Relaxed structures from a DFT study of these cases:
- the reaction Hf(tfac)* + Cl* + Htfac(g) → Hf(tfac)2* + HCl(g) (tfac = trifluoroacetylacetonate) at a top Hf atom (originally bonded to 4 O and 3 Cl) on chlorinated monoclinic HfO2(-111), with 9.2 Cl per nm²
- the reaction Hf(tfac)2* + 2 Cl* → Hf vacancy + HfCl2(tfac)2(g) (tfac = trifluoroacetylacetonate) at a top Hf atom (originally bonded to 4 O and 3 Cl) on chlorinated monoclinic HfO2(-111), with 9.2 Cl per nm²
- the reaction Hf* + 4 Cl* → Hf vacancy + HfCl4(g) at a top Hf atom (originally bonded to 4 O and 3 Cl) on chlorinated monoclinic HfO2(-111), with 9.2 Cl per nm²
- the reaction Hf* + 4 Cl* + 2 Htfac(g) → Hf vacancy + HfCl2(tfac)2(g) + 2 HCl(g) (tfac = trifluoroacetylacetonate) at a top Hf atom (originally bonded to 4 O and 3 Cl) on chlorinated monoclinic HfO2(-111), with 9.2 Cl per nm²
- a top Hf atom (originally bonded to 4 O and 3 Cl) carrying 1 tfac (the surface has 1 Cl fewer; tfac = trifluoroacetylacetonate) on chlorinated monoclinic HfO2(-111), with 9.2 Cl per nm²
- a top Hf atom (originally bonded to 4 O and 3 Cl) carrying 2 tfac (the surface has 2 Cl fewer; tfac = trifluoroacetylacetonate) on chlorinated monoclinic HfO2(-111), with 9.2 Cl per nm²

They can include metastable forms and reference structures, such as a clean host or a free molecule. Learned potentials proposed many of the starting structures, and made any amorphous part.

A molecule (C10Cl2F6H8HfO4), relaxed in r2SCAN+rVV10:
31
C10Cl2F6H8HfO4
Hf -0.541 -1.504 0.825
Cl 0.699 -3.378 1.532
Cl -2.733 -2.086 1.462
O -0.205 -0.268 2.46
C 0.67 0.617 2.74
C 0.405 1.314 4.076
F 1.347 2.22 4.375
F 0.362 0.419 5.068
F -0.775 1.947 4.033
C 1.765 0.966 1.983
C 2.046 0.337 0.748
C 3.294 0.674 0.002
O 1.291 -0.536 0.236
H 2.437 1.722 2.355
H 3.781 1.566 0.386
H 3.068 0.787 -1.058
H 3.982 -0.171 0.091
O -0.648 -2.097 -1.163
C -1.027 -1.532 -2.241
C -0.874 -2.431 -3.47
F 0.42 -2.723 -3.661
F -1.334 -1.851 -4.587
F -1.538 -3.577 -3.295
C -1.525 -0.257 -2.376
C -1.665 0.608 -1.266
C -2.268 1.962 -1.44
O -1.313 0.286 -0.097
H -1.825 0.086 -3.354
H -2.384 2.236 -2.486
H -1.662 2.702 -0.917
H -3.25 1.962 -0.96
